Relaxed structures from a DFT study of the etch step (*Si)2SiF2 + HF(g) + H2O(g) → (*Si)SiF3 + *SiH + H2O(g) (HF breaking the Si-Si back bond, with H2O as the proton's relay; once the site has reacted with 1 HF) on Si0.5Ge0.5(100)-(2×1), with one H on each dimer atom

They can include metastable forms, forms that only their symmetry keeps from distorting, and reference structures, such as a clean host or a free molecule. Many lattices were held, and may come from another functional. Learned potentials proposed many of the starting structures, and made any amorphous part.

A slab (1 F, 28 Ge, 23 H and 28 Si atoms), relaxed in r2SCAN+rVV10 with the first 32 atoms held:
80
Lattice="11.0667 0 0 0 11.0667 0 0 0 22.5" pbc="T T F"
H 3.598 0.842 6.015
H 9.121 0.841 6.005
H 4.704 1.916 6.021
H 10.257 1.954 6.036
H 0.807 3.582 6.037
H 6.372 3.599 6.016
H 1.93 4.685 6.029
H 7.483 4.721 6.046
H 9.133 6.326 6.044
H 3.584 6.371 6
H 4.724 7.489 6.036
H 10.237 7.505 6.044
H 0.831 9.102 6.049
H 6.342 9.119 6.042
H 1.928 10.234 6.016
H 7.467 10.225 6.018
Ge 2.767 0 6.959
Ge 8.3 0 6.959
Si 0 2.767 6.959
Ge 5.533 2.767 6.959
Ge 2.767 5.533 6.959
Si 8.3 5.533 6.959
Si 0 8.3 6.959
Si 5.533 8.3 6.959
Si 1.383 1.383 8.343
Ge 6.917 1.383 8.343
Si 4.15 4.15 8.343
Ge 9.683 4.15 8.343
Si 1.383 6.917 8.343
Si 6.917 6.917 8.343
Ge 4.15 9.683 8.343
Ge 9.683 9.683 8.343
Si 2.722 2.809 9.675
Si 0.053 5.515 9.706
Ge 5.534 5.533 9.726
Ge 2.756 8.278 9.746
Si 8.257 8.302 9.689
Si 5.548 11.047 9.719
Ge 11.065 0.046 9.766
Ge 8.335 2.739 9.791
Ge 4.115 1.386 10.992
Ge 9.667 6.905 10.996
Si 1.366 4.128 11.136
Si 6.938 4.165 11.068
Si 1.399 9.703 11.064
Si 9.716 1.398 11.239
Ge 4.163 6.918 11.231
Ge 6.907 9.665 11.175
Ge 5.538 2.776 12.375
Si 8.279 5.545 12.368
Ge 11.06 8.329 12.381
Si 2.77 11.05 12.367
Si 0.036 2.768 12.583
Ge 2.729 5.486 12.624
Ge 8.336 11.06 12.646
Si 5.542 8.303 12.653
Si 1.456 1.292 13.823
Si 4.087 9.769 13.847
Ge 9.631 4.236 13.865
Si 6.988 6.834 13.857
Ge 1.292 6.979 13.945
Si 9.766 9.606 13.93
Ge 6.826 1.437 13.951
Ge 4.224 4.072 13.961
Si 4.992 0.447 15.127
Si 6.062 5.077 15.129
Ge 8.797 7.772 15.145
Ge 2.275 8.871 15.133
Si 0.515 10.584 15.057
Ge 3.256 2.171 15.162
Ge 7.776 3.323 15.182
Si 10.528 6.044 15.156
H 5.342 0.031 16.516
H 5.718 5.494 16.52
H 2.821 2.515 16.602
H 8.187 2.981 16.631
H 10.866 5.644 16.552
H 8.365 8.149 16.578
H 2.662 8.549 16.587
F 0.145 11.036 16.563

A slab (2 F, 28 Ge, 24 H and 28 Si atoms), relaxed in r2SCAN+rVV10 with the first 32 atoms held:
82
Lattice="11.0667 0 0 0 11.0667 0 0 0 22.5" pbc="T T F"
H 3.598 0.842 6.015
H 9.121 0.841 6.005
H 4.704 1.916 6.021
H 10.257 1.954 6.036
H 0.807 3.582 6.037
H 6.372 3.599 6.016
H 1.93 4.685 6.029
H 7.483 4.721 6.046
H 9.133 6.326 6.044
H 3.584 6.371 6
H 4.724 7.489 6.036
H 10.237 7.505 6.044
H 0.831 9.102 6.049
H 6.342 9.119 6.042
H 1.928 10.234 6.016
H 7.467 10.225 6.018
Ge 2.767 0 6.959
Ge 8.3 0 6.959
Si 0 2.767 6.959
Ge 5.533 2.767 6.959
Ge 2.767 5.533 6.959
Si 8.3 5.533 6.959
Si 0 8.3 6.959
Si 5.533 8.3 6.959
Si 1.383 1.383 8.343
Ge 6.917 1.383 8.343
Si 4.15 4.15 8.343
Ge 9.683 4.15 8.343
Si 1.383 6.917 8.343
Si 6.917 6.917 8.343
Ge 4.15 9.683 8.343
Ge 9.683 9.683 8.343
Si 2.731 2.786 9.676
Si 0.048 5.528 9.704
Ge 5.532 5.536 9.725
Ge 2.757 8.276 9.747
Si 8.279 8.291 9.689
Si 5.533 11.053 9.718
Ge 11.06 0.05 9.765
Ge 8.331 2.743 9.79
Ge 4.095 1.357 11.039
Ge 9.696 6.924 11.039
Si 1.367 4.123 11.092
Si 6.935 4.168 11.067
Si 1.397 9.706 11.059
Ge 6.909 9.663 11.125
Si 9.712 1.404 11.237
Ge 4.163 6.918 11.234
Ge 5.531 2.777 12.375
Si 8.282 5.549 12.368
Ge 0.039 8.364 12.44
Si 2.732 11.004 12.432
Si 0.04 2.798 12.551
Ge 2.709 5.459 12.588
Si 5.573 8.32 12.616
Ge 8.302 11.057 12.607
Si 1.443 1.343 13.818
Si 6.987 6.839 13.846
Ge 6.822 1.438 13.942
Ge 9.63 4.239 13.861
Si 9.716 9.618 13.918
Si 4.127 9.735 13.862
Ge 4.217 4.079 13.951
Ge 1.319 6.942 13.955
Si 11.012 0.084 15.118
Si 4.995 0.447 15.13
Si 6.063 5.077 15.11
Ge 8.79 7.771 15.146
Ge 3.26 2.179 15.164
Ge 7.773 3.324 15.17
Si 10.528 6.044 15.158
Ge 2.976 8.166 15.248
H 4.04 7.115 15.618
F 10.009 1.118 15.832
F 0.714 10.462 16.342
H 5.349 0.05 16.523
H 5.735 5.479 16.508
H 2.827 2.524 16.605
H 8.158 3.007 16.627
H 10.855 5.644 16.557
H 8.359 8.148 16.579
H 2.447 8.74 16.558

A slab (2 F, 28 Ge, 24 H and 28 Si atoms), relaxed in r2SCAN+rVV10 with the first 32 atoms held:
82
Lattice="11.0667 0 0 0 11.0667 0 0 0 25" pbc="T T F"
H 3.598 0.842 6.015
H 9.121 0.841 6.005
H 4.704 1.916 6.021
H 10.257 1.954 6.036
H 0.807 3.582 6.037
H 6.372 3.599 6.016
H 1.93 4.685 6.029
H 7.483 4.721 6.046
H 9.133 6.326 6.044
H 3.584 6.371 6
H 4.724 7.489 6.036
H 10.237 7.505 6.044
H 0.831 9.102 6.049
H 6.342 9.119 6.042
H 1.928 10.234 6.016
H 7.467 10.225 6.018
Ge 2.767 0 6.959
Ge 8.3 0 6.959
Si 0 2.767 6.959
Ge 5.533 2.767 6.959
Ge 2.767 5.533 6.959
Si 8.3 5.533 6.959
Si 0 8.3 6.959
Si 5.533 8.3 6.959
Si 1.383 1.383 8.343
Ge 6.917 1.383 8.343
Si 4.15 4.15 8.343
Ge 9.683 4.15 8.343
Si 1.383 6.917 8.343
Si 6.917 6.917 8.343
Ge 4.15 9.683 8.343
Ge 9.683 9.683 8.343
Si 2.73 2.787 9.676
Si 0.049 5.528 9.703
Ge 5.529 5.538 9.728
Ge 2.756 8.276 9.749
Si 8.279 8.291 9.688
Si 5.533 11.053 9.718
Ge 11.06 0.05 9.765
Ge 8.328 2.746 9.79
Ge 4.094 1.357 11.037
Ge 9.695 6.921 11.037
Si 1.366 4.125 11.093
Si 6.932 4.17 11.069
Si 1.396 9.706 11.061
Ge 6.91 9.663 11.126
Si 9.711 1.406 11.236
Ge 4.159 6.919 11.239
Ge 5.53 2.776 12.377
Si 8.282 5.548 12.37
Ge 0.034 8.364 12.439
Si 2.731 11.007 12.431
Si 0.039 2.8 12.551
Ge 2.705 5.461 12.593
Si 5.572 8.322 12.617
Ge 8.302 11.059 12.608
Si 1.445 1.348 13.816
Si 6.987 6.841 13.846
Ge 6.824 1.44 13.945
Ge 9.63 4.239 13.866
Si 9.715 9.62 13.918
Si 4.127 9.74 13.861
Ge 4.217 4.082 13.954
Ge 1.315 6.948 13.958
Si 11.013 0.09 15.112
Si 4.995 0.45 15.131
Si 6.064 5.08 15.112
Ge 8.787 7.774 15.147
Ge 3.261 2.183 15.169
Ge 7.773 3.326 15.174
Si 10.525 6.047 15.16
Ge 2.97 8.174 15.253
H 4.036 7.115 15.624
F 10.01 1.128 15.82
F 0.713 10.471 16.339
H 5.348 0.048 16.524
H 5.736 5.482 16.51
H 2.824 2.523 16.61
H 8.155 3.008 16.633
H 10.851 5.647 16.559
H 8.352 8.151 16.579
H 2.439 8.75 16.569

A slab (3 F, 28 Ge, 27 H, 1 O and 28 Si atoms), relaxed in r2SCAN+rVV10 with the first 32 atoms held:
87
Lattice="11.0667 0 0 0 11.0667 0 0 0 25" pbc="T T F"
H 3.598 0.842 6.015
H 9.121 0.841 6.005
H 4.704 1.916 6.021
H 10.257 1.954 6.036
H 0.807 3.582 6.037
H 6.372 3.599 6.016
H 1.93 4.685 6.029
H 7.483 4.721 6.046
H 9.133 6.326 6.044
H 3.584 6.371 6
H 4.724 7.489 6.036
H 10.237 7.505 6.044
H 0.831 9.102 6.049
H 6.342 9.119 6.042
H 1.928 10.234 6.016
H 7.467 10.225 6.018
Ge 2.767 0 6.959
Ge 8.3 0 6.959
Si 0 2.767 6.959
Ge 5.533 2.767 6.959
Ge 2.767 5.533 6.959
Si 8.3 5.533 6.959
Si 0 8.3 6.959
Si 5.533 8.3 6.959
Si 1.383 1.383 8.343
Ge 6.917 1.383 8.343
Si 4.15 4.15 8.343
Ge 9.683 4.15 8.343
Si 1.383 6.917 8.343
Si 6.917 6.917 8.343
Ge 4.15 9.683 8.343
Ge 9.683 9.683 8.343
Si 2.73 2.787 9.677
Si 0.05 5.523 9.703
Ge 5.528 5.541 9.727
Ge 2.755 8.28 9.749
Si 8.28 8.29 9.687
Si 5.529 11.054 9.716
Ge 11.061 0.051 9.768
Ge 8.332 2.746 9.789
Ge 4.089 1.354 11.041
Ge 9.699 6.919 11.033
Si 1.364 4.119 11.098
Si 6.935 4.17 11.064
Si 1.399 9.711 11.066
Ge 6.903 9.661 11.117
Si 9.711 1.407 11.238
Ge 4.155 6.921 11.238
Ge 5.528 2.779 12.366
Si 8.281 5.551 12.368
Ge 0.033 8.365 12.436
Si 2.725 11.013 12.449
Si 0.041 2.791 12.564
Ge 2.702 5.463 12.591
Si 5.567 8.327 12.615
Ge 8.287 11.061 12.592
Si 6.981 6.844 13.841
Si 1.443 1.349 13.854
Ge 6.81 1.434 13.935
Ge 4.213 4.076 13.941
Ge 9.631 4.243 13.865
Si 9.698 9.628 13.892
Si 4.13 9.745 13.872
Ge 1.322 6.959 13.961
Si 11.036 0.025 15.121
Si 4.99 0.459 15.146
Ge 7.759 3.328 15.149
Si 6.053 5.083 15.102
Si 10.516 6.069 15.146
Ge 8.773 7.792 15.137
Ge 3.266 2.199 15.189
Ge 3.008 8.147 15.257
H 4.082 7.062 15.521
F 10.055 1.014 15.942
F 0.748 10.257 16.234
H 5.358 0.061 16.535
H 5.74 5.471 16.506
H 2.869 2.581 16.622
H 8.131 3.003 16.615
H 10.841 5.688 16.557
H 8.35 8.167 16.572
H 2.546 8.658 16.623
H 10.123 2.636 17.229
H 10.91 3.923 17.521
O 10.706 3.051 17.879
F 1.474 1.304 18.142
H 0.822 2.001 18.093

A slab (3 F, 28 Ge, 27 H, 1 O and 28 Si atoms), relaxed in r2SCAN+rVV10 with the first 32 atoms held:
87
Lattice="11.0667 0 0 0 11.0667 0 0 0 25" pbc="T T F"
H 3.598 0.842 6.015
H 9.121 0.841 6.005
H 4.704 1.916 6.021
H 10.257 1.954 6.036
H 0.807 3.582 6.037
H 6.372 3.599 6.016
H 1.93 4.685 6.029
H 7.483 4.721 6.046
H 9.133 6.326 6.044
H 3.584 6.371 6
H 4.724 7.489 6.036
H 10.237 7.505 6.044
H 0.831 9.102 6.049
H 6.342 9.119 6.042
H 1.928 10.234 6.016
H 7.467 10.225 6.018
Ge 2.767 0 6.959
Ge 8.3 0 6.959
Si 0 2.767 6.959
Ge 5.533 2.767 6.959
Ge 2.767 5.533 6.959
Si 8.3 5.533 6.959
Si 0 8.3 6.959
Si 5.533 8.3 6.959
Si 1.383 1.383 8.343
Ge 6.917 1.383 8.343
Si 4.15 4.15 8.343
Ge 9.683 4.15 8.343
Si 1.383 6.917 8.343
Si 6.917 6.917 8.343
Ge 4.15 9.683 8.343
Ge 9.683 9.683 8.343
Si 2.728 2.797 9.671
Ge 5.525 5.534 9.722
Si 0.041 5.55 9.711
Ge 2.739 8.275 9.749
Si 8.281 8.295 9.695
Si 5.558 11.044 9.714
Ge 11.059 0.045 9.769
Ge 8.336 2.724 9.785
Ge 4.125 1.368 10.996
Si 6.936 4.152 11.04
Si 1.36 4.144 11.085
Ge 9.695 6.951 11.07
Si 1.39 9.709 11.078
Si 9.722 1.398 11.248
Ge 4.14 6.911 11.224
Ge 6.933 9.664 11.155
Si 8.278 5.516 12.337
Ge 5.538 2.773 12.365
Si 2.776 11.027 12.37
Si 0.044 2.817 12.532
Ge 0.046 8.387 12.519
Ge 2.701 5.457 12.609
Si 5.548 8.304 12.591
Ge 8.331 0 12.669
Si 1.487 1.369 13.723
Si 6.899 6.752 13.764
Si 4.127 9.74 13.823
Ge 6.812 1.434 13.95
Ge 9.629 4.229 13.855
Ge 4.183 4.027 13.952
Ge 1.302 6.923 14.001
Si 9.652 9.567 14.033
H 0.552 0.436 14.396
Si 4.992 0.426 15.124
Si 6.011 5.043 15.096
Ge 8.639 7.654 15.078
Ge 3.241 2.129 15.166
Ge 7.76 3.325 15.16
Si 10.467 6.038 15.166
Ge 2.795 8.372 15.258
H 3.731 7.516 16.137
H 1.987 9.278 16.208
Si 10.181 10.281 16.202
H 5.354 0.011 16.509
O 0.184 3.084 16.471
H 5.699 5.5 16.481
H 8.142 8.003 16.497
H 2.831 2.481 16.606
H 8.159 2.999 16.622
H 10.737 5.693 16.587
F 0.241 0.253 16.66
H 0.307 2.148 16.676
F 8.846 10.921 16.779
H 10.422 3.317 16.903
F 10.535 9.02 17.101

A slab (3 F, 28 Ge, 27 H, 1 O and 28 Si atoms), relaxed in r2SCAN+rVV10 with the first 32 atoms held:
87
Lattice="11.0667 0 0 0 11.0667 0 0 0 25" pbc="T T F"
H 3.598 0.842 6.015
H 9.121 0.841 6.005
H 4.704 1.916 6.021
H 10.257 1.954 6.036
H 0.807 3.582 6.037
H 6.372 3.599 6.016
H 1.93 4.685 6.029
H 7.483 4.721 6.046
H 9.133 6.326 6.044
H 3.584 6.371 6
H 4.724 7.489 6.036
H 10.237 7.505 6.044
H 0.831 9.102 6.049
H 6.342 9.119 6.042
H 1.928 10.234 6.016
H 7.467 10.225 6.018
Ge 2.767 0 6.959
Ge 8.3 0 6.959
Si 0 2.767 6.959
Ge 5.533 2.767 6.959
Ge 2.767 5.533 6.959
Si 8.3 5.533 6.959
Si 0 8.3 6.959
Si 5.533 8.3 6.959
Si 1.383 1.383 8.343
Ge 6.917 1.383 8.343
Si 4.15 4.15 8.343
Ge 9.683 4.15 8.343
Si 1.383 6.917 8.343
Si 6.917 6.917 8.343
Ge 4.15 9.683 8.343
Ge 9.683 9.683 8.343
Si 2.73 2.787 9.68
Si 0.05 5.526 9.708
Ge 5.527 5.536 9.728
Ge 2.753 8.273 9.749
Si 8.282 8.289 9.687
Si 5.533 11.053 9.716
Ge 11.062 0.052 9.764
Ge 8.328 2.749 9.788
Ge 4.098 1.359 11.04
Ge 9.699 6.923 11.041
Si 1.369 4.125 11.103
Si 6.931 4.168 11.069
Si 1.395 9.707 11.059
Ge 6.908 9.659 11.118
Si 9.72 1.418 11.231
Ge 4.142 6.902 11.239
Ge 5.521 2.789 12.384
Si 8.282 5.546 12.369
Ge 0.039 8.368 12.445
Si 2.739 10.999 12.428
Ge 8.302 0.008 12.58
Si 0.046 2.802 12.566
Ge 2.691 5.453 12.628
Si 5.56 8.309 12.592
Si 1.465 1.341 13.823
Si 6.961 6.835 13.825
Si 4.13 9.714 13.85
Ge 6.827 1.434 13.925
Ge 9.636 4.254 13.879
Si 9.691 9.637 13.893
Ge 4.204 4.062 13.989
Ge 1.3 6.955 13.989
Si 11.055 0.037 15.092
Si 5.027 0.406 15.11
Si 6.059 5.078 15.119
Ge 8.732 7.811 15.112
Ge 3.3 2.128 15.19
Ge 7.769 3.322 15.161
Si 10.472 6.107 15.167
Ge 3.004 8.136 15.259
H 4.077 7.059 15.543
F 10.13 1.078 15.94
F 1.867 4.671 16.164
F 0.779 10.347 16.263
H 5.771 5.484 16.524
H 8.295 8.195 16.543
H 5.399 11.065 16.496
H 8.157 2.999 16.627
H 1.248 4.101 16.646
H 10.67 5.802 16.61
H 2.551 8.685 16.616
H 2.906 2.36 16.66
H 10.897 2.48 16.91
O 0.197 3.236 17.397
H 10.499 3.785 17.606

A slab (3 F, 28 Ge, 27 H, 1 O and 28 Si atoms), relaxed in r2SCAN+rVV10 with the first 32 atoms held:
87
Lattice="11.0667 0 0 0 11.0667 0 0 0 25" pbc="T T F"
H 3.598 0.842 6.015
H 9.121 0.841 6.005
H 4.704 1.916 6.021
H 10.257 1.954 6.036
H 0.807 3.582 6.037
H 6.372 3.599 6.016
H 1.93 4.685 6.029
H 7.483 4.721 6.046
H 9.133 6.326 6.044
H 3.584 6.371 6
H 4.724 7.489 6.036
H 10.237 7.505 6.044
H 0.831 9.102 6.049
H 6.342 9.119 6.042
H 1.928 10.234 6.016
H 7.467 10.225 6.018
Ge 2.767 0 6.959
Ge 8.3 0 6.959
Si 0 2.767 6.959
Ge 5.533 2.767 6.959
Ge 2.767 5.533 6.959
Si 8.3 5.533 6.959
Si 0 8.3 6.959
Si 5.533 8.3 6.959
Si 1.383 1.383 8.343
Ge 6.917 1.383 8.343
Si 4.15 4.15 8.343
Ge 9.683 4.15 8.343
Si 1.383 6.917 8.343
Si 6.917 6.917 8.343
Ge 4.15 9.683 8.343
Ge 9.683 9.683 8.343
Si 2.732 2.786 9.674
Si 0.047 5.535 9.702
Ge 5.527 5.537 9.727
Si 8.28 8.293 9.69
Si 5.541 11.05 9.72
Ge 11.059 0.049 9.767
Ge 8.328 2.74 9.788
Ge 2.751 8.277 9.75
Ge 4.096 1.351 11.034
Ge 9.699 6.931 11.042
Si 1.368 4.131 11.082
Si 6.932 4.164 11.061
Si 1.388 9.703 11.067
Ge 6.919 9.665 11.137
Si 9.709 1.402 11.237
Ge 4.156 6.92 11.236
Ge 5.525 2.777 12.373
Si 8.281 5.545 12.354
Si 2.729 11.005 12.427
Si 0.038 2.808 12.53
Ge 0.022 8.379 12.466
Ge 2.7 5.463 12.59
Si 5.57 8.321 12.613
Ge 8.324 11.047 12.633
Si 1.432 1.358 13.786
Ge 9.639 4.248 13.848
Si 6.99 6.836 13.824
Ge 6.821 1.432 13.94
Si 4.115 9.726 13.863
Ge 4.213 4.082 13.951
Ge 1.307 6.943 13.964
Si 9.723 9.625 13.99
Si 4.969 0.457 15.11
Ge 7.773 3.339 15.142
Si 6.061 5.087 15.101
Si 0.023 0.077 15.154
Ge 3.239 2.189 15.154
Si 10.515 6.046 15.168
Ge 8.762 7.758 15.165
Ge 2.994 8.13 15.255
H 4.076 7.054 15.521
F 10.164 1.127 15.952
F 1.015 10.491 16.219
H 5.295 0.052 16.517
H 5.754 5.479 16.507
H 2.812 2.515 16.601
H 8.176 3.04 16.612
H 10.843 5.626 16.559
H 8.25 8.053 16.582
H 2.525 8.637 16.62
H 8.191 1.178 17.182
H 7.034 0.173 17.304
F 9.786 9.82 17.484
H 9.034 10.411 17.597
O 7.892 0.404 17.682

A slab (3 F, 28 Ge, 27 H, 1 O and 28 Si atoms), relaxed in r2SCAN+rVV10 with the first 32 atoms held:
87
Lattice="11.0667 0 0 0 11.0667 0 0 0 25" pbc="T T F"
H 3.598 0.842 6.015
H 9.121 0.841 6.005
H 4.704 1.916 6.021
H 10.257 1.954 6.036
H 0.807 3.582 6.037
H 6.372 3.599 6.016
H 1.93 4.685 6.029
H 7.483 4.721 6.046
H 9.133 6.326 6.044
H 3.584 6.371 6
H 4.724 7.489 6.036
H 10.237 7.505 6.044
H 0.831 9.102 6.049
H 6.342 9.119 6.042
H 1.928 10.234 6.016
H 7.467 10.225 6.018
Ge 2.767 0 6.959
Ge 8.3 0 6.959
Si 0 2.767 6.959
Ge 5.533 2.767 6.959
Ge 2.767 5.533 6.959
Si 8.3 5.533 6.959
Si 0 8.3 6.959
Si 5.533 8.3 6.959
Si 1.383 1.383 8.343
Ge 6.917 1.383 8.343
Si 4.15 4.15 8.343
Ge 9.683 4.15 8.343
Si 1.383 6.917 8.343
Si 6.917 6.917 8.343
Ge 4.15 9.683 8.343
Ge 9.683 9.683 8.343
Si 2.736 2.786 9.676
Si 0.051 5.526 9.703
Ge 5.529 5.534 9.73
Si 8.278 8.296 9.685
Si 5.532 11.055 9.72
Ge 11.056 0.051 9.764
Ge 8.325 2.747 9.792
Ge 2.756 8.275 9.75
Ge 4.097 1.36 11.046
Ge 9.696 6.926 11.027
Si 1.374 4.123 11.091
Si 6.928 4.165 11.077
Si 1.393 9.709 11.056
Ge 6.908 9.665 11.126
Si 9.708 1.406 11.236
Ge 4.159 6.913 11.24
Ge 5.535 2.769 12.401
Si 8.28 5.56 12.357
Ge 0.039 8.36 12.435
Si 2.72 11.011 12.429
Si 0.041 2.799 12.542
Ge 8.294 -0.001 12.613
Ge 2.712 5.451 12.601
Si 5.57 8.321 12.611
Si 1.443 1.357 13.826
Ge 9.637 4.251 13.833
Si 6.981 6.84 13.844
Si 4.125 9.745 13.842
Si 9.706 9.612 13.906
Ge 6.824 1.432 13.985
Ge 4.217 4.07 13.979
Ge 1.32 6.948 13.958
Si 11.031 0.052 15.101
Si 6.067 5.082 15.126
Si 10.527 6.046 15.149
Ge 8.785 7.769 15.144
Si 4.982 0.427 15.15
Ge 3.261 2.169 15.197
Ge 7.795 3.353 15.159
Ge 2.995 8.164 15.239
H 4.067 7.095 15.561
F 10.029 1.047 15.915
F 0.751 10.402 16.299
H 5.759 5.49 16.525
H 10.845 5.639 16.547
H 5.294 11 16.515
H 2.81 2.51 16.63
H 8.289 3.106 16.597
H 8.358 8.156 16.576
H 2.502 8.71 16.583
H 8.555 0.853 17.135
F 5.876 2.348 17.493
H 6.593 1.719 17.594
O 7.78 0.634 17.676
H 8.119 0.459 18.559

A slab (3 F, 28 Ge, 27 H, 1 O and 28 Si atoms), relaxed in r2SCAN+rVV10 with the first 32 atoms held:
87
Lattice="11.0667 0 0 0 11.0667 0 0 0 25" pbc="T T F"
H 3.598 0.842 6.015
H 9.121 0.841 6.005
H 4.704 1.916 6.021
H 10.257 1.954 6.036
H 0.807 3.582 6.037
H 6.372 3.599 6.016
H 1.93 4.685 6.029
H 7.483 4.721 6.046
H 9.133 6.326 6.044
H 3.584 6.371 6
H 4.724 7.489 6.036
H 10.237 7.505 6.044
H 0.831 9.102 6.049
H 6.342 9.119 6.042
H 1.928 10.234 6.016
H 7.467 10.225 6.018
Ge 2.767 0 6.959
Ge 8.3 0 6.959
Si 0 2.767 6.959
Ge 5.533 2.767 6.959
Ge 2.767 5.533 6.959
Si 8.3 5.533 6.959
Si 0 8.3 6.959
Si 5.533 8.3 6.959
Si 1.383 1.383 8.343
Ge 6.917 1.383 8.343
Si 4.15 4.15 8.343
Ge 9.683 4.15 8.343
Si 1.383 6.917 8.343
Si 6.917 6.917 8.343
Ge 4.15 9.683 8.343
Ge 9.683 9.683 8.343
Si 2.731 2.787 9.679
Si 0.05 5.527 9.707
Ge 5.527 5.536 9.729
Ge 2.755 8.272 9.748
Si 8.281 8.29 9.687
Si 5.534 11.053 9.716
Ge 11.062 0.052 9.764
Ge 8.327 2.749 9.788
Ge 4.101 1.36 11.039
Ge 9.699 6.925 11.041
Si 1.37 4.126 11.101
Si 6.932 4.169 11.07
Si 1.396 9.706 11.057
Ge 6.909 9.66 11.119
Si 9.719 1.417 11.231
Ge 4.145 6.904 11.24
Ge 5.524 2.789 12.386
Si 8.283 5.548 12.368
Ge 0.041 8.369 12.445
Si 2.741 10.999 12.424
Ge 8.303 0.008 12.583
Si 0.046 2.803 12.564
Ge 2.693 5.454 12.624
Si 5.562 8.31 12.595
Si 1.465 1.34 13.815
Si 6.963 6.835 13.827
Si 4.13 9.717 13.85
Ge 6.829 1.436 13.93
Ge 9.635 4.254 13.878
Si 9.694 9.636 13.895
Ge 4.203 4.064 13.987
Ge 1.304 6.955 13.985
Si 11.057 0.041 15.09
Si 5.024 0.41 15.111
Si 6.056 5.079 15.12
Ge 8.739 7.807 15.114
Ge 3.296 2.13 15.184
Ge 7.77 3.325 15.165
Si 10.479 6.104 15.162
Ge 3.004 8.138 15.256
H 4.078 7.064 15.545
F 10.134 1.092 15.925
F 1.977 4.767 16.278
F 0.778 10.359 16.268
H 5.391 0.005 16.499
H 5.76 5.488 16.522
H 8.308 8.184 16.549
H 8.166 3.004 16.629
H 10.689 5.796 16.602
H 2.542 8.688 16.608
H 2.893 2.368 16.651
H 1.342 4.168 16.69
H 10.953 2.5 16.881
O 0.249 3.257 17.368
H 10.548 3.798 17.584

A slab (3 F, 28 Ge, 25 H and 28 Si atoms), relaxed in r2SCAN+rVV10 with the first 32 atoms held:
84
Lattice="11.0667 0 0 0 11.0667 0 0 0 25" pbc="T T F"
H 3.598 0.842 6.015
H 9.121 0.841 6.005
H 4.704 1.916 6.021
H 10.257 1.954 6.036
H 0.807 3.582 6.037
H 6.372 3.599 6.016
H 1.93 4.685 6.029
H 7.483 4.721 6.046
H 9.133 6.326 6.044
H 3.584 6.371 6
H 4.724 7.489 6.036
H 10.237 7.505 6.044
H 0.831 9.102 6.049
H 6.342 9.119 6.042
H 1.928 10.234 6.016
H 7.467 10.225 6.018
Ge 2.767 0 6.959
Ge 8.3 0 6.959
Si 0 2.767 6.959
Ge 5.533 2.767 6.959
Ge 2.767 5.533 6.959
Si 8.3 5.533 6.959
Si 0 8.3 6.959
Si 5.533 8.3 6.959
Si 1.383 1.383 8.343
Ge 6.917 1.383 8.343
Si 4.15 4.15 8.343
Ge 9.683 4.15 8.343
Si 1.383 6.917 8.343
Si 6.917 6.917 8.343
Ge 4.15 9.683 8.343
Ge 9.683 9.683 8.343
Si 2.725 2.798 9.672
Si 0.042 5.542 9.723
Ge 5.531 5.535 9.723
Si 8.282 8.292 9.694
Si 5.548 11.048 9.699
Ge 11.061 0.045 9.766
Ge 8.334 2.733 9.791
Ge 2.746 8.273 9.752
Ge 4.138 1.382 10.987
Si 1.35 4.115 11.109
Si 6.946 4.171 11.056
Ge 9.707 6.966 11.079
Si 1.407 9.722 11.072
Ge 6.899 9.654 11.123
Si 9.707 1.384 11.243
Ge 4.151 6.909 11.231
Ge 5.533 2.793 12.366
Si 8.294 5.536 12.361
Si 2.812 11.028 12.36
Ge 0.054 8.425 12.519
Si 0.033 2.762 12.569
Ge 2.695 5.463 12.599
Si 5.564 8.301 12.61
Ge 8.272 11.052 12.613
Si 1.524 1.319 13.748
Si 6.941 6.779 13.816
Si 4.14 9.745 13.835
Ge 6.807 1.449 13.939
Ge 9.624 4.216 13.866
Ge 4.184 4.054 13.95
Ge 1.317 6.948 13.984
Si 9.605 9.597 13.988
H 0.764 0.273 14.491
Si 5.004 0.439 15.132
Si 6.016 5.056 15.105
Ge 8.714 7.678 15.127
Ge 3.257 2.151 15.169
Ge 7.75 3.33 15.178
Si 10.513 6.023 15.155
Ge 2.83 8.352 15.27
F 10.164 1.386 15.785
Si 9.909 10.884 15.905
H 3.804 7.447 16.055
H 2.045 9.192 16.291
H 5.369 0.027 16.516
H 5.689 5.497 16.491
H 2.794 2.505 16.597
H 8.12 3.011 16.639
H 10.827 5.632 16.559
H 8.29 8.034 16.567
F 8.495 10.824 16.635
F 10.966 10.347 16.955
